Relaxed structures from a DFT study of the etch step HBr(g) → Br (on 3 Ir) + H (on 1 Ir) (HBr breaking its H-Br bond) on bare Ir(111)

They can include metastable forms and reference structures, such as a clean host or a free molecule. Learned potentials proposed many of the starting structures, and made any amorphous part.

A slab (BrHIr64), relaxed in r2SCAN+rVV10 with the first 32 atoms held:
66
Lattice="10.8437 0 0 -5.4218 9.3909 0 0 0 22.5" pbc="T T F"
Ir 0 1.565 6
Ir 2.711 1.565 6
Ir 5.422 1.565 6
Ir 8.133 1.565 6
Ir -1.355 3.913 6
Ir 1.355 3.913 6
Ir 4.066 3.913 6
Ir 6.777 3.913 6
Ir -2.711 6.261 6
Ir 0 6.261 6
Ir 2.711 6.261 6
Ir 5.422 6.261 6
Ir -4.066 8.608 6
Ir -1.355 8.608 6
Ir 1.355 8.608 6
Ir 4.066 8.608 6
Ir 1.355 0.783 8.213
Ir 4.066 0.783 8.213
Ir 6.777 0.783 8.213
Ir 9.488 0.783 8.213
Ir 0 3.13 8.213
Ir 2.711 3.13 8.213
Ir 5.422 3.13 8.213
Ir 8.133 3.13 8.213
Ir -1.356 5.478 8.213
Ir 1.355 5.478 8.213
Ir 4.066 5.478 8.213
Ir 6.777 5.478 8.213
Ir -2.711 7.826 8.213
Ir 0 7.826 8.213
Ir 2.711 7.826 8.213
Ir 5.422 7.826 8.213
Ir 8.122 0 10.391
Ir 4.065 2.344 10.388
Ir 6.769 2.345 10.392
Ir 9.485 2.349 10.388
Ir 1.357 2.367 10.424
Ir -2.711 4.702 10.392
Ir -0.002 4.704 10.397
Ir 2.707 4.697 10.393
Ir 5.42 4.695 10.387
Ir -4.065 7.046 10.385
Ir -1.341 7.045 10.431
Ir 1.349 7.044 10.394
Ir 4.042 7.033 10.419
Ir -5.417 9.39 10.389
Ir -2.706 9.388 10.394
Ir -0.009 9.387 10.4
Ir -0.008 1.553 12.567
Ir 2.713 1.562 12.566
Ir 5.426 1.573 12.568
Ir 8.136 1.565 12.569
Ir -1.386 3.892 12.563
Ir 1.355 3.862 12.595
Ir 4.098 3.896 12.562
Ir 6.778 3.913 12.568
Ir -2.732 6.253 12.567
Ir -0.036 6.272 12.587
Ir 2.757 6.284 12.593
Ir 5.434 6.261 12.565
Ir -4.075 8.606 12.563
Ir 1.367 8.642 12.562
Ir 4.075 8.62 12.566
Ir -1.364 8.62 12.655
H -1.367 8.598 14.241
Br 1.359 5.477 14.633
